Relaxed structures: BaSr2AlO4F

Biaxial strain was applied to BaSr2AlO4F in the (110) plane. Positive strain is tensile. The atoms and the rest of the lattice relaxed, so that the only stress is the imposed one.

BaSr2AlO4F (I4/mcm), relaxed in HSE06:
{"group": "I4/mcm", "cell": {"a": 6.902, "c": 11.198}, "sites": [["Al", "4b", 0, 0.5, 0.25], ["Ba", "4a", 0, 0, 0.25], ["F", "4c", 0, 0, 0], ["O", "16l", 0.1383, 0.3617, 0.3535], ["Sr", "8h", 0.169, 0.331, 0]]}

BaSr2AlO4F (I4/mcm), relaxed in PBEsol:
{"group": "I4/mcm", "cell": {"a": 6.842, "c": 11.172}, "sites": [["Al", "4b", 0, 0.5, 0.25], ["Ba", "4a", 0, 0, 0.25], ["F", "4c", 0, 0, 0], ["O", "16l", 0.1399, 0.3601, 0.3542], ["Sr", "8h", 0.1686, 0.3314, 0]]}

BaSr2AlO4F (I4/mcm), relaxed in r2SCAN+D3(BJ)-ATM:
{"group": "I4/mcm", "cell": {"a": 6.878, "c": 11.179}, "sites": [["Al", "4b", 0, 0.5, 0.25], ["Ba", "4a", 0, 0, 0.25], ["F", "4c", 0, 0, 0], ["O", "16l", 0.1388, 0.3612, 0.1465], ["Sr", "8h", 0.1686, 0.3314, 0.5]]}

BaSr2AlO4F (I4/mcm), -0.8% biaxial strain in the (110) plane, relaxed in HSE06:
{"group": "Fmmm", "cell": {"a": 9.683, "b": 9.816, "c": 11.108}, "sites": [["Al", "8i", 0, 0, 0.2498], ["Ba", "8f", 0.25, 0.25, 0.25], ["F", "8e", 0.25, 0.25, 0], ["O", "16m", 0, 0.138, 0.3532], ["O", "16n", 0.139, 0, 0.1459], ["Sr", "8g", 0.1686, 0, 0.5], ["Sr", "8h", 0, 0.1687, 0]]}

BaSr2AlO4F (I4/mcm), -0.8% biaxial strain in the (110) plane, relaxed in PBEsol:
{"group": "Fmmm", "cell": {"a": 9.599, "b": 9.732, "c": 11.083}, "sites": [["Al", "8i", 0, 0, 0.2501], ["Ba", "8f", 0.25, 0.25, 0.25], ["F", "8e", 0.25, 0.25, 0], ["O", "16m", 0, 0.1397, 0.146], ["O", "16n", 0.1407, 0, 0.3547], ["Sr", "8g", 0.1681, 0, 0], ["Sr", "8h", 0, 0.1683, 0.5]]}

BaSr2AlO4F (I4/mcm), -0.8% biaxial strain in the (110) plane, relaxed in r2SCAN:
{"group": "Fmmm", "cell": {"a": 9.681, "b": 9.815, "c": 11.116}, "sites": [["Al", "8i", 0, 0, 0.2499], ["Ba", "8f", 0.25, 0.25, 0.25], ["F", "8e", 0.25, 0.25, 0], ["O", "16m", 0, 0.1382, 0.3533], ["O", "16n", 0.1392, 0, 0.146], ["Sr", "8g", 0.1684, 0, 0.5], ["Sr", "8h", 0, 0.1686, 0]]}

BaSr2AlO4F (I4/mcm), -0.8% biaxial strain in the (110) plane, relaxed in r2SCAN+D3(BJ)-ATM:
{"group": "Fmmm", "cell": {"a": 9.649, "b": 9.782, "c": 11.09}, "sites": [["Al", "8i", 0, 0, 0.2499], ["Ba", "8f", 0.25, 0.25, 0.25], ["F", "8e", 0.25, 0.25, 0], ["O", "16m", 0, 0.1385, 0.3533], ["O", "16n", 0.1395, 0, 0.146], ["Sr", "8g", 0.1682, 0, 0.5], ["Sr", "8h", 0, 0.1684, 0]]}

BaSr2AlO4F (I4/mcm), -1.6% biaxial strain in the (110) plane, relaxed in HSE06:
{"group": "Fmmm", "cell": {"a": 9.605, "b": 9.873, "c": 11.019}, "sites": [["Al", "8i", 0, 0, 0.2503], ["Ba", "8f", 0.25, 0.25, 0.25], ["F", "8e", 0.25, 0.25, 0], ["O", "16m", 0, 0.1378, 0.1471], ["O", "16n", 0.1398, 0, 0.3546], ["Sr", "8g", 0.1681, 0, 0], ["Sr", "8h", 0, 0.1684, 0.5]]}

BaSr2AlO4F (I4/mcm), -1.6% biaxial strain in the (110) plane, relaxed in PBEsol:
{"group": "Fmmm", "cell": {"a": 9.521, "b": 9.791, "c": 10.993}, "sites": [["Al", "8i", 0, 0, 0.2499], ["Ba", "8f", 0.25, 0.25, 0.25], ["F", "8e", 0.25, 0.25, 0], ["O", "16m", 0, 0.1395, 0.3537], ["O", "16n", 0.1414, 0, 0.1448], ["Sr", "8g", 0.1675, 0, 0.5], ["Sr", "8h", 0, 0.168, 0]]}

BaSr2AlO4F (I4/mcm), -1.6% biaxial strain in the (110) plane, relaxed in r2SCAN:
{"group": "Fmmm", "cell": {"a": 9.603, "b": 9.872, "c": 11.027}, "sites": [["Al", "8i", 0, 0, 0.2502], ["Ba", "8f", 0.25, 0.25, 0.25], ["F", "8e", 0.25, 0.25, 0], ["O", "16m", 0, 0.138, 0.147], ["O", "16n", 0.1399, 0, 0.3545], ["Sr", "8g", 0.1679, 0, 0], ["Sr", "8h", 0, 0.1684, 0.5]]}

BaSr2AlO4F (I4/mcm), -1.6% biaxial strain in the (110) plane, relaxed in r2SCAN+D3(BJ)-ATM:
{"group": "Fmmm", "cell": {"a": 9.571, "b": 9.84, "c": 11.001}, "sites": [["Al", "8i", 0, 0, 0.2502], ["Ba", "8f", 0.25, 0.25, 0.25], ["F", "8e", 0.25, 0.25, 0], ["O", "16m", 0, 0.1383, 0.147], ["O", "16n", 0.1403, 0, 0.3545], ["Sr", "8g", 0.1677, 0, 0], ["Sr", "8h", 0, 0.1682, 0.5]]}

BaSr2AlO4F (I4/mcm), -2.4% biaxial strain in the (110) plane, relaxed in HSE06:
{"group": "Fmmm", "cell": {"a": 9.527, "b": 9.931, "c": 10.929}, "sites": [["Al", "8i", 0, 0, 0.2504], ["Ba", "8f", 0.25, 0.25, 0.25], ["F", "8e", 0.25, 0.25, 0], ["O", "16m", 0, 0.1376, 0.1474], ["O", "16n", 0.1405, 0, 0.3551], ["Sr", "8g", 0.1676, 0, 0], ["Sr", "8h", 0, 0.1681, 0.5]]}

BaSr2AlO4F (I4/mcm), -2.4% biaxial strain in the (110) plane, relaxed in PBEsol:
{"group": "Fmmm", "cell": {"a": 9.444, "b": 9.85, "c": 10.904}, "sites": [["Al", "8i", 0, 0, 0.2498], ["Ba", "8f", 0.25, 0.25, 0.25], ["F", "8e", 0.25, 0.25, 0], ["O", "16m", 0, 0.1392, 0.3535], ["O", "16n", 0.1421, 0, 0.1444], ["Sr", "8g", 0.1669, 0, 0.5], ["Sr", "8h", 0, 0.1677, 0]]}

BaSr2AlO4F (I4/mcm), -2.4% biaxial strain in the (110) plane, relaxed in r2SCAN:
{"group": "Fmmm", "cell": {"a": 9.525, "b": 9.931, "c": 10.937}, "sites": [["Al", "8i", 0, 0, 0.2497], ["Ba", "8f", 0.25, 0.25, 0.25], ["F", "8e", 0.25, 0.25, 0], ["O", "16m", 0, 0.1377, 0.3527], ["O", "16n", 0.1407, 0, 0.145], ["Sr", "8g", 0.1674, 0, 0.5], ["Sr", "8h", 0, 0.1681, 0]]}

BaSr2AlO4F (I4/mcm), -2.4% biaxial strain in the (110) plane, relaxed in r2SCAN+D3(BJ)-ATM:
{"group": "Fmmm", "cell": {"a": 9.493, "b": 9.898, "c": 10.911}, "sites": [["Al", "8i", 0, 0, 0.2497], ["Ba", "8f", 0.25, 0.25, 0.25], ["F", "8e", 0.25, 0.25, 0], ["O", "16m", 0, 0.1381, 0.3528], ["O", "16n", 0.141, 0, 0.145], ["Sr", "8g", 0.1671, 0, 0.5], ["Sr", "8h", 0, 0.1679, 0]]}

BaSr2AlO4F (I4/mcm), -2.4% biaxial strain in the (110) plane, other dimensions held, relaxed in HSE06:
{"group": "Fmmm", "cell": {"a": 9.527, "b": 9.761, "c": 10.929}, "sites": [["Al", "8i", 0, 0, 0.2502], ["Ba", "8f", 0.25, 0.25, 0.25], ["F", "8e", 0.25, 0.25, 0], ["O", "16m", 0, 0.1389, 0.1468], ["O", "16n", 0.1406, 0, 0.3545], ["Sr", "8g", 0.1674, 0, 0], ["Sr", "8h", 0, 0.1678, 0.5]]}

BaSr2AlO4F (I4/mcm), -2.4% biaxial strain in the (110) plane, other dimensions held, relaxed in PBEsol:
{"group": "Fmmm", "cell": {"a": 9.444, "b": 9.676, "c": 10.904}, "sites": [["Al", "8i", 0, 0, 0.25], ["Ba", "8f", 0.25, 0.25, 0.25], ["F", "8e", 0.25, 0.25, 0], ["O", "16m", 0, 0.1406, 0.354], ["O", "16n", 0.1423, 0, 0.1449], ["Sr", "8g", 0.1667, 0, 0.5], ["Sr", "8h", 0, 0.1672, 0]]}

BaSr2AlO4F (I4/mcm), -2.4% biaxial strain in the (110) plane, other dimensions held, relaxed in r2SCAN:
{"group": "Fmmm", "cell": {"a": 9.525, "b": 9.759, "c": 10.937}, "sites": [["Al", "8i", 0, 0, 0.2499], ["Ba", "8f", 0.25, 0.25, 0.25], ["F", "8e", 0.25, 0.25, 0], ["O", "16m", 0, 0.1391, 0.3533], ["O", "16n", 0.1408, 0, 0.1455], ["Sr", "8g", 0.1672, 0, 0.5], ["Sr", "8h", 0, 0.1677, 0]]}

BaSr2AlO4F (I4/mcm), -2.4% biaxial strain in the (110) plane, other dimensions held, relaxed in r2SCAN+D3(BJ)-ATM:
{"group": "Fmmm", "cell": {"a": 9.493, "b": 9.727, "c": 10.911}, "sites": [["Al", "8i", 0, 0, 0.2499], ["Ba", "8f", 0.25, 0.25, 0.25], ["F", "8e", 0.25, 0.25, 0], ["O", "16m", 0, 0.1394, 0.3533], ["O", "16n", 0.1411, 0, 0.1455], ["Sr", "8g", 0.1669, 0, 0.5], ["Sr", "8h", 0, 0.1674, 0]]}
